Relaxed structures: amorphous Ni44Ta31B18P7

A learned potential made each cell by melting and quenching, and DFT then relaxed it at 0 K.

A cell of the glass, with its volume free (18 B, 44 Ni, 7 P and 31 Ta atoms), relaxed in r2SCAN:
100
Lattice="10.6445 0 0 0 10.6445 0 0 0 10.6445" pbc="T T T"
B 5.416 7.367 0.013
Ni 3.705 0.518 0.096
Ta 4.394 3.488 0.227
Ta 3.275 8.494 0.262
Ni 7.997 8.858 0.258
Ta 0.262 2.377 0.648
Ta 9.619 7.181 0.676
P 8.372 1.926 0.823
Ni 7.883 5.312 0.844
Ni 10.34 9.871 0.849
B 6.968 7.119 1.035
P 1.709 0.39 1.094
Ni 5.468 5.549 1.093
P 5.396 0.5 1.434
Ni 0.457 5.092 1.636
Ni 1.208 8.046 1.614
Ni 9.056 3.65 1.899
Ta 7.667 10.519 2.025
Ta 2.867 6.014 2.055
Ni 4.09 1.989 2.269
Ta 6.589 2.834 2.302
Ta 5.341 8.286 2.334
Ni 3.536 10.264 2.255
Ni 2.177 3.457 2.357
B 1.252 1.66 2.572
Ni 8.104 7.964 2.583
B 10.071 8.533 2.606
B 0.219 6.817 2.728
B 3.017 8.341 2.694
Ni 9.799 1.236 2.768
Ni 4.477 4.284 3.083
Ni 9.24 5.729 3.146
Ta 6.739 5.825 3.266
Ta 1.147 10.026 3.299
B 8.274 4.001 3.765
Ta 10.619 3.358 3.92
B 6.984 9.094 3.875
Ta 5.62 0.29 3.99
B 4.999 2.499 4.056
Ni 0.876 5.601 4.076
B 2.355 4.192 4.207
Ni 4.296 6.608 4.174
Ni 2.02 7.661 4.296
Ta 9.12 9.855 4.369
Ta 2.726 1.688 4.462
Ni 3.444 9.67 4.481
Ni 10.267 7.589 4.569
Ni 6.413 3.832 4.672
P 0.02 1.057 5.042
Ni 7.877 7.597 4.978
Ta 8.117 1.97 5.073
B 2.598 5.762 5.052
Ni 5.557 8.426 5.113
Ta 4.118 3.955 5.676
Ta 9.054 5.401 5.761
Ni 1.278 4.33 6.021
Ni 5.578 1.716 6.056
Ta 6.097 6.12 6.074
Ta 0.939 9.567 6.22
B 4.922 9.862 6.246
B 9.478 8.204 6.317
Ni 3.255 8.418 6.358
Ta 7.313 9.899 6.468
Ni 9.577 3.175 6.638
Ni 3.287 0.275 6.669
Ni 3.709 6.198 6.675
Ta 0.976 6.701 6.849
Ni 7.036 3.935 6.934
Ni 9.675 0.424 7.038
Ta 1.289 2.093 6.973
B 3.817 2.231 7.105
Ni 7.865 7.465 7.355
Ni 7.599 1.77 7.632
B 7.689 5.52 7.873
Ta 5.529 0.423 8.3
Ta 2.9 4.266 8.269
Ta 4.962 8.139 8.283
Ni 0.402 4.321 8.397
B 2.959 6.697 8.405
Ni 5.321 2.929 8.469
Ni 1.992 8.494 8.496
Ni 9.448 6.036 8.564
Ta 9.917 8.603 8.621
Ni 9.983 2.202 8.743
Ni 3.17 1.743 8.849
Ta 5.492 5.44 8.758
P 3.363 10.104 8.843
P 7.243 9.042 8.864
B 1.355 2.624 9.225
Ta 1.012 0.234 9.268
Ta 7.844 3.675 9.413
Ta 8.605 0.382 9.527
Ni 7.326 6.865 9.646
Ta 1.219 6.382 9.847
Ni 3.676 6.068 10.259
B 0.851 8.589 10.31
Ni 6.376 1.654 10.386
P 9.904 4.768 10.42
Ni 5.755 9.633 10.516
Ni 2.024 4.073 10.623

A cell of the glass, with its volume free (18 B, 44 Ni, 7 P and 31 Ta atoms), relaxed in r2SCAN:
100
Lattice="10.6777 0 0 0 10.6777 0 0 0 10.6777" pbc="T T T"
Ta 1.932 3.535 0.187
Ta 2.834 9.998 0.298
Ni 4.365 1.374 0.487
B 6.687 9.829 0.618
B 9.167 0.732 0.702
Ta 6.934 1.498 0.779
Ni 9.487 7.708 0.847
Ta 9.651 3.049 0.876
Ni 7.064 7.899 0.885
P 7.329 3.999 0.982
Ni 6.108 5.775 1.233
Ni 1.585 1.326 1.331
Ni 4.876 3.611 1.305
Ni 4.577 7.939 1.414
Ta 0.183 9.825 1.352
Ta 2.015 7.103 1.734
B 3.355 2.447 1.932
Ni 0.439 4.754 1.961
B 8.812 1.378 2.314
Ni 2.835 4.517 2.315
Ta 8.839 5.838 2.321
B 5.195 1.812 2.441
P 4.345 5.962 2.39
B 3.33 9.204 2.358
Ta 8.326 9.733 2.372
Ni 3.447 0.555 2.615
Ta 5.582 10.055 2.609
Ni 0.007 7.731 2.966
Ni 10.527 0.969 3.16
Ni 7.143 1.41 3.321
Ta 6.571 4.032 3.368
Ta 1.547 2.662 3.468
Ta 6.351 7.319 3.458
Ni 3.764 7.813 3.709
Ni 4.142 2.929 3.759
Ta 1.569 9.778 3.828
B 1.787 7.473 3.99
Ta 9.518 3.43 4.165
Ta 1.083 5.342 4.297
B 7.857 5.866 4.347
Ni 8.79 7.913 4.295
Ni 4.218 5.245 4.474
Ni 2.991 1.06 4.82
Ni 5.37 1.166 4.799
B 9.531 5.971 4.837
Ta 8.936 0.348 5.013
B 6.257 5.605 5.071
Ni 6.997 9.376 5.075
P 7.388 2.371 5.289
B 2.74 8.03 5.399
Ta 4.555 9.602 5.47
Ni 0.674 1.249 5.684
B 0.593 3.338 5.732
Ni 2.698 3.521 5.704
Ta 0.388 7.682 5.723
Ni 7.866 4.492 5.8
Ni 4.994 7.088 5.825
B 0.13 9.963 6.067
B 9.273 9.05 6.209
Ni 2.225 9.909 6.166
Ta 5.345 3.582 6.374
Ta 7.841 7.124 6.461
Ta 2.905 5.76 6.679
B 6.157 5.605 6.765
Ta 6.502 0.736 7.028
Ta 10.261 5.175 6.98
Ta 3.337 1.5 7.071
Ta 9.313 2.54 7.082
Ni 5.813 8.758 7.389
Ni 3.304 8.071 7.474
Ni 9.858 0.13 7.641
Ni 1.255 2.825 7.632
Ni 7.937 9.525 7.567
Ni 7.489 4.924 8.069
P 1.172 7.07 8.135
Ni 9.829 7.936 8.117
Ni 5.122 6.305 8.219
Ni 3.582 3.819 8.276
Ni 4.075 10.275 8.27
Ta 1.38 9.848 8.357
P 7.062 2.826 8.459
B 8.9 6.196 8.566
Ni 1.634 5.021 8.738
Ni 5.1 1.973 8.841
Ni 7.476 7.506 9.021
P 10.526 3.596 9.186
Ni 8.378 1.334 9.318
Ni 2.71 1.46 9.449
Ni 6.238 10.659 9.473
Ta 0.191 1.168 9.833
Ni 5.95 4.219 9.836
Ta 5.18 8.513 9.789
B 6.137 6.326 9.97
P 2.778 7.784 10.009
Ta 8.686 9.588 10
B 4.154 3.183 10.105
Ni 0.664 8.315 10.143
Ta 10.578 5.885 10.276
Ta 3.797 5.641 10.417
Ni 8.083 5.669 10.433

A cell of the glass, with its volume free (18 B, 44 Ni, 7 P and 31 Ta atoms), relaxed in r2SCAN:
100
Lattice="10.6679 0 0 0 10.6679 0 0 0 10.6679" pbc="T T T"
Ni 9.427 4.57 0.085
Ni 2.574 7.246 0.071
B 10.665 6.127 0.224
Ta 1.908 4.568 0.321
B 5.124 2.795 0.449
Ni 6.377 9.795 0.399
Ta 6.653 4.707 0.514
Ni 6.63 1.673 0.7
B 1.759 8.898 0.85
Ta 0.139 2.278 1.16
Ni 8.601 0.441 1.309
Ta 8.557 6.927 1.292
Ni 4.169 9.691 1.342
B 3.632 6.167 1.425
Ni 4.111 4.116 1.486
Ta 5.67 7.66 1.488
Ta 2.222 0.506 1.583
Ni 9.754 9.019 1.732
Ni 8.545 2.929 1.809
B 7.707 9.1 1.827
Ni 0.797 7.139 1.853
Ni 4.451 1.652 2.013
B 1.027 9.285 2.308
B 8.199 4.765 2.403
Ta 10.532 4.821 2.455
P 2.05 3.107 2.621
B 6.889 5.854 2.689
Ta 6.179 -0.001 2.794
Ni 2.472 5.381 2.815
Ni 0.036 0.244 2.906
Ta 6.335 3.313 2.854
Ta 2.953 8.03 2.882
Ni 4.903 5.81 3.004
B 9.093 1.417 3.156
Ni 3.717 10.537 3.637
Ni 0.202 2.461 3.745
Ni 8.597 10.035 3.725
B 1.093 6.354 3.76
B 1.722 10.086 3.755
Ni 8.563 6.107 3.878
Ta 6.987 8.048 3.86
Ta 0.081 8.372 4.138
Ta 3.966 3.71 4.185
Ni 7.587 1.477 4.499
Ni 5.135 1.516 4.63
Ta 8.907 3.567 4.661
Ni 1.537 4.246 4.824
Ni 4.548 7.354 4.753
P 5.144 9.472 4.897
Ta 2.284 1.576 4.972
B 6.374 3.135 5.074
Ta 6.329 5.456 5.139
Ni 10.46 5.806 5.151
Ni 2.189 6.713 5.284
Ta 10.227 0.534 5.436
Ta 2.652 9.148 5.681
B 0.417 2.962 5.913
B 8.568 5.461 5.859
Ta 8.826 7.784 5.991
Ni 3.888 5.415 6.059
Ta 7.238 10.302 6.135
B 6.53 1.89 6.294
Ni 4.759 3.116 6.546
P 0.387 9.168 6.583
Ta 4.619 0.451 6.85
Ni 8.65 1.903 6.801
Ni 7.257 3.823 6.847
Ta 5.436 7.904 7.011
Ni 0.531 6.99 7.086
Ta 2.274 3.811 7.378
Ni 7.534 6.178 7.449
Ta 9.906 4.514 7.464
Ta 1.847 0.518 7.683
Ni 3.109 6.972 7.913
Ta 5.202 5.08 8.074
P 7.87 8.642 8.054
P 3.453 9.224 8.125
P 10.319 1.515 8.152
B 3.707 2.117 8.271
Ni 8.59 0.105 8.44
Ni 10.04 8.795 8.383
Ta 6.233 2.184 8.625
Ni 6.163 9.952 8.646
P 7.761 4.606 8.972
B 3.028 5.363 9.062
Ni 1.007 5.759 9.051
Ni 0.429 3.272 9.287
Ni 9.329 6.604 9.252
Ta 6.681 7.107 9.621
Ni 3.957 3.514 9.71
Ni 4.564 8.461 9.834
B 7.324 0.423 9.936
Ni 2.14 1.768 9.921
Ta 8.709 2.308 9.912
Ni 2.36 9.839 9.943
Ta 4.461 0.645 10.069
Ni 8.482 9.043 10.294
Ta 10.641 10.594 10.323
Ni 4.502 5.919 10.352
Ni 0.268 8.035 10.366

A cell of the glass, with its volume free (18 B, 44 Ni, 7 P and 31 Ta atoms), relaxed in r2SCAN:
100
Lattice="10.6387 0 0 0 10.6387 0 0 0 10.6387" pbc="T T T"
Ta 7.635 1.58 0.064
B 6.1 3.888 0.104
B 4.41 10.022 0.059
B 1.425 10.536 0.063
Ta 3.787 4.468 0.306
Ni 9.926 3.181 0.439
B 5.218 2.445 0.482
Ta 4.874 7.958 0.8
Ni 0.739 4.954 0.98
Ni 0.936 8.884 0.962
Ni 6.125 5.621 1.057
Ta 2.302 7.006 1.056
Ni 9.388 8.801 1.516
B 8.053 10.291 1.546
Ta 5.669 0.45 1.597
Ni 1.481 2.58 1.612
Ni 8.883 5.038 1.74
Ta 10.372 0.623 1.771
Ni 6.565 3.189 1.934
Ta 2.875 10.279 1.975
Ta 7.512 7.586 2.261
P 9.322 2.807 2.423
P 2.449 4.657 2.36
Ni 10.495 6.834 2.402
Ta 3.834 2.471 2.538
Ni 4.21 6.101 2.606
Ni 7.874 1.236 2.881
P 7.032 5.231 2.957
Ni 6.493 9.677 3.525
Ta 0.23 4.476 3.589
Ni 3.512 8.365 3.55
Ta 0.788 8.971 3.619
P 5.528 7.623 3.719
Ni 8.929 9.873 3.675
Ni 5.297 4.19 3.83
Ni 1.947 6.497 3.753
B 9.379 7.937 3.794
Ni 1.941 1.019 3.854
P 5.972 1.889 3.852
Ni 4.445 0.238 4.056
Ni 8.848 6.017 4.1
Ta 10.246 1.395 4.422
Ta 7.994 3.476 4.427
Ni 2.907 4.199 4.388
B 2.727 9.866 4.548
Ni 7.759 8.24 5.112
Ni 0.088 6.893 5.222
Ni 3.567 2.116 5.311
Ta 3.947 6.188 5.282
Ta 6.65 5.999 5.36
Ta 7.546 0.594 5.52
Ni 1.264 3.177 5.608
B 1.557 5.412 5.565
B 1.184 10.451 5.566
Ta 5.121 8.973 5.786
Ta 5.672 3.276 6.086
Ta 9.85 9.307 6.207
B 1.75 1.468 6.321
Ni 3.109 10.611 6.32
Ta 10.018 4.389 6.43
Ta 2.05 8.303 6.369
B 8.39 2.661 6.506
P 8.801 6.775 6.616
Ni 5.214 0.814 6.736
Ni 10.247 1.26 6.787
Ni 3.258 3.876 6.94
Ni 2.423 6.064 7.348
B 4.106 7.402 7.31
Ni 5.088 5.431 7.555
Ta 7.626 4.678 7.818
Ni 0.132 6.676 7.753
Ta 6.445 7.518 7.841
P 6.486 10.085 7.789
Ni 3.356 1.639 7.911
Ni 7.082 1.849 7.877
Ni 1.177 2.768 8.037
Ni 8.543 10.612 8.056
Ta 1.317 10.604 8.194
B 0.227 8.593 8.286
Ni 8.85 8.082 8.498
Ta 4.073 9.42 8.485
B 3.527 4.91 8.646
Ta 9.361 2.43 8.72
Ta 5.183 3.148 8.839
B 2.795 3.402 9.076
Ni 10.302 4.661 9.157
Ni 1.878 7.985 9.201
Ni 4.042 6.762 9.346
Ni 5.513 0.728 9.493
Ni 1.807 5.493 9.538
B 5.962 5.315 9.621
Ta 9.85 9.918 9.983
Ni 0.632 1.582 10.144
Ni 7.455 6.716 10.072
B 1.331 3.505 10.169
Ni 7.939 4.237 10.204
Ta 7.07 9.246 10.251
Ta 3.169 1.398 10.41
Ta 9.966 6.855 10.431
B 2.781 9.366 10.436

A cell of the glass, with its volume free (18 B, 44 Ni, 7 P and 31 Ta atoms), relaxed in r2SCAN:
100
Lattice="10.6678 0 0 0 10.6678 0 0 0 10.6678" pbc="T T T"
Ni 4.372 3.459 0.052
Ni 3.261 5.725 0.118
Ni 3.935 8.012 0.234
Ni 6.783 3.138 0.414
P 1.724 8.696 0.387
P 8.653 6.194 0.669
Ni 5.087 10.185 0.779
Ni 8.883 1.367 0.881
Ni 0.82 4.797 0.869
Ta 5.726 5.545 0.871
B 9.508 9.874 1.271
Ta 7.268 9.061 1.402
Ta 3.572 1.49 1.633
Ni 1.138 2.404 1.665
Ta 9.122 3.903 1.747
Ni 1.723 6.886 1.674
B 10.442 6.102 2.039
B 3.732 6.6 2.014
B 5.237 3.468 2.112
Ni 9.304 7.691 2.105
Ta 6.483 1.421 2.183
Ta 3.051 4.371 2.189
Ni 10.637 0.353 2.411
Ni 5.21 7.817 2.427
Ta 3.054 9.199 2.416
Ni 7.316 6.352 2.501
Ni 5.291 10.109 3.15
Ni 7.087 3.856 3.243
Ni 0.839 5.074 3.329
B 7.368 10.238 3.283
Ni 2.001 0.702 3.375
B 2.323 2.645 3.505
Ni 0.488 7.604 3.596
Ni 9.196 9.407 3.584
Ta 8.789 1.379 3.706
B 0.585 9.577 3.663
Ni 0.362 2.727 3.803
Ta 5.123 5.511 3.791
Ta 4.519 2.29 4.143
B 9.163 3.614 4.18
Ta 9.138 5.93 4.282
Ta 2.742 6.887 4.329
Ta 6.902 8.11 4.282
B 3.863 0.019 4.442
Ni 2.218 9.59 4.819
Ni 4.477 8.681 4.942
Ni 10.578 0.153 5.082
B 10.57 4.275 5.063
Ta 6.373 0.3 5.232
Ta 2.559 4.269 5.162
B 0.714 5.852 5.348
Ni 6.808 5.328 5.575
Ta 7.247 2.812 5.682
Ta 1.733 1.612 5.785
Ni 9.932 2.485 5.916
P 5.021 3.796 5.936
B 5.435 7.11 5.856
P 8.586 7.618 5.994
Ta 0.306 8.304 6.02
Ni 8.511 9.724 5.978
B 8.58 1.014 6.155
B 2.61 8.456 6.378
B 1.593 10.13 6.72
Ni 4.512 5.607 6.843
Ni 6.288 8.907 6.759
Ta 4.062 10.537 6.847
Ni 0.686 4.157 6.929
Ni 9.96 6.151 6.907
B 5.402 1.795 7.081
Ni 8.535 4.267 7.44
Ta 2.025 6.254 7.38
Ni 4.225 7.891 7.352
B 8.774 2.187 7.525
Ta 3.269 2.959 7.596
Ta 7.1 6.531 7.624
Ta 10.196 0.14 7.752
Ta 7.146 0.562 7.962
Ni 9.01 8.378 8.072
Ni 2.061 0.715 8.318
B 0.136 7.386 8.323
Ni 0.265 2.414 8.399
Ta 6.136 3.636 8.367
Ta 1.998 8.877 8.579
P 3.899 4.875 8.951
Ni 5.264 6.493 9.232
Ta 5.564 9.054 9.25
Ni 1.761 4.329 9.326
Ta 10.059 5.241 9.268
Ta 4.656 1.285 9.376
Ni 8.653 2.796 9.444
Ni 7.565 5.112 9.72
Ni 1.393 6.702 9.87
Ni 7.468 7.558 9.9
Ni 8.61 10.101 9.89
Ni 2.306 2.14 10.186
Ta 10.058 8.176 10.427
Ni 2.984 10.403 10.444
P 6.894 0.645 10.472
P 0.042 2.95 10.498
Ta 0.488 0.302 10.574

A cell of the glass, with its volume free (18 B, 44 Ni, 7 P and 31 Ta atoms), relaxed in r2SCAN:
100
Lattice="10.6913 0 0 0 10.6913 0 0 0 10.6913" pbc="T T T"
Ta 9.392 0.813 0.044
B 9.457 4.591 0.017
Ni 9.398 8.81 0.116
Ta 1.877 1.412 0.206
Ni 2.939 6.119 0.311
Ta 4.042 3.505 0.637
P 5.172 5.664 0.557
Ni 2.992 9.596 0.624
Ni 4.488 0.966 0.844
Ni 10.285 3.024 0.787
Ta 7.281 3.973 0.772
Ni 8.985 6.329 0.858
Ni 7.031 1.086 1.055
Ni 0.581 9.81 1.228
Ta 5.823 9.503 1.293
Ni 4.502 7.5 1.54
Ni 0.786 5.741 1.65
P 8.011 8.186 1.713
Ni 2.023 7.81 2.003
Ni 8.592 10.233 2.097
Ni 10.599 1.175 2.187
B 3.543 1.878 2.335
Ni 8.538 2.35 2.535
Ta 6.678 6.308 2.509
B 3.517 9.021 2.482
Ta 1.613 3.139 2.704
Ta 10.283 7.806 2.683
Ta 9.551 4.629 2.764
Ta 3.19 5.596 2.813
B 6.815 0.083 2.989
B 3.923 3.459 2.991
Ni 4.504 0.019 3.062
Ta 2.03 0.167 3.095
Ta 5.933 2.254 3.13
Ni 10.409 10.025 3.735
Ni 7.441 4.163 3.947
Ta 7.536 8.732 4.141
Ni 8.225 0.66 4.231
Ta 4.587 7.936 4.215
Ni 1.936 8.59 4.356
Ni 10.402 1.719 4.487
Ni 3.596 1.999 4.461
Ta 0.919 6.11 4.464
Ni 8.888 6.259 4.598
P 0.416 3.737 4.825
Ta 4.984 4.476 4.788
Ni 5.909 0.02 4.891
P 6.72 6.205 4.891
B 1.69 2.101 5.02
B 3.269 6.264 5.061
B 9.527 10.509 5.444
Ni 7.19 2.334 5.454
Ni 9.226 3.776 5.784
Ta 10.051 8.285 5.752
Ni 3.727 10.11 5.835
Ta 1.166 10.601 5.941
Ta 2.567 4.268 6.007
B 5.846 8.819 6.007
Ni 7.599 7.462 6.377
Ni 9.126 1.506 6.622
Ta 5.182 1.875 6.565
Ta 2.44 7.759 6.726
Ni 2.825 1.582 6.772
Ni 0.616 2.548 6.783
Ta 4.995 6.575 6.777
Ta 7.564 10.225 6.778
Ta 7.096 4.341 7.051
Ni 9.23 5.791 7.191
B 4.432 8.79 7.219
B 9.807 10.23 7.197
P 4.608 4.154 7.508
P 0.422 6.851 7.684
Ni 0.744 4.701 7.84
Ni 0.547 9.103 8.024
B 7.107 6.482 8.123
Ni 6.321 8.362 8.087
Ni 5.279 10.439 8.069
B 8.891 0.658 8.449
Ni 7.113 1.756 8.366
Ni 0.244 0.785 8.529
Ni 2.969 5.794 8.495
Ta 8.955 8.1 8.481
Ta 2.692 10.106 8.516
B 2.144 1.567 8.575
Ni 2.867 3.391 8.595
Ta 9.401 3.172 8.677
B 0.893 2.717 8.834
Ni 5.546 5.413 9.099
Ni 4.144 1.502 9.233
Ni 8.025 5.257 9.391
Ta 4.102 7.86 9.47
Ni 7.621 10.1 9.501
Ni 10.268 6.042 9.554
B 5.86 9.365 9.744
B 0.463 10.011 9.916
B 4.439 10.273 10.082
P 5.98 2.212 10.223
Ta 1.356 4.412 10.344
Ta 1.201 7.809 10.254
Ta 6.876 7.365 10.378
